Crystal record: Fr2K4I4BrCl (Cm)

This crystal was modelled from FrRb2Br3 (P-3m1; itself a constructed crystal) by replacing 66.7% of the Br by I in an ordered pattern, then replacing Rb by K, then replacing 50% of the Br by Cl in an ordered pattern.

Method
r2SCAN: meta-GGA DFT (our DFT code), gave the structure
HSE06: hybrid DFT (VASP), at the r2SCAN geometry
PBEsol: plane-wave DFT (our DFT code), relaxed for itself

Computing times, on virtual CPUs of a shared AMD EPYC server
Method | k-points | One run
r2SCAN (our DFT code) | 5×3×5 | 2.7 min on 2 CPUs
PBEsol (our DFT code) | 5×3×5 | 1.8 min on 2 CPUs
rSCAN (VASP) | 5×3×5 | not given
TM (VASP) | 5×3×5 | not given
DD-r2SCANH (our DFT code) | 3×2×3 | 98 s on 4 CPUs
HSE06 (VASP) | 3×2×3 | not given
One run is the wall time to compute the 12-atom cell from scratch, at fixed geometry with those k-points, plus any analysis of its bands, orbitals and charges, which differs between methods. One run of DD-r2SCANH (our DFT code) leaves out the run for its permittivity.

Spin-orbit coupling is left out of the properties listed below, though the crystal holds I. The formation energy's elemental references include the Br2 molecule and the I2 molecule.

Properties
Method | Band gap (eV) | Formation energy (eV/atom) | Volume per atom (Å³) | Bulk modulus (GPa)
r2SCAN | 4.15 | −1.902 | 45.83 | n/a
HSE06 | 4.57 | n/a | n/a | n/a
PBEsol | 3.57 | −1.694 | 44.04 | 12

In r2SCAN the gap is direct in this ordered cell; the valence edge is mainly I p. The hybrid DD-r2SCANH in our DFT code disagrees on the band gap, giving 6.26 eV.

Stability
At 0 K, r2SCAN finds a vibration that is very soft or unstable.

Structure
The crystal is monoclinic (Cm). Its primitive cell in POSCAR format:
Fr2K4I4BrCl
1.0
-5.0177 0 0
0 8.714 0.0018
2.5089 -4.3594 -12.5785
I Cl Br K Fr
4 1 1 4 2
Direct
0.7497 0.7519 0.4993
0.5926 0.9316 0.1852
0.1051 0.432 0.2103
0.9029 0.5666 0.8059
0.2523 0.2481 0.5046
0.3965 0.0682 0.7931
0.8237 0.1614 0.6474
0.3245 0.6524 0.649
0.1757 0.8649 0.3515
0.6839 0.3281 0.3679
0.9915 0.0134 0.983
0.5014 0.4814 0.0029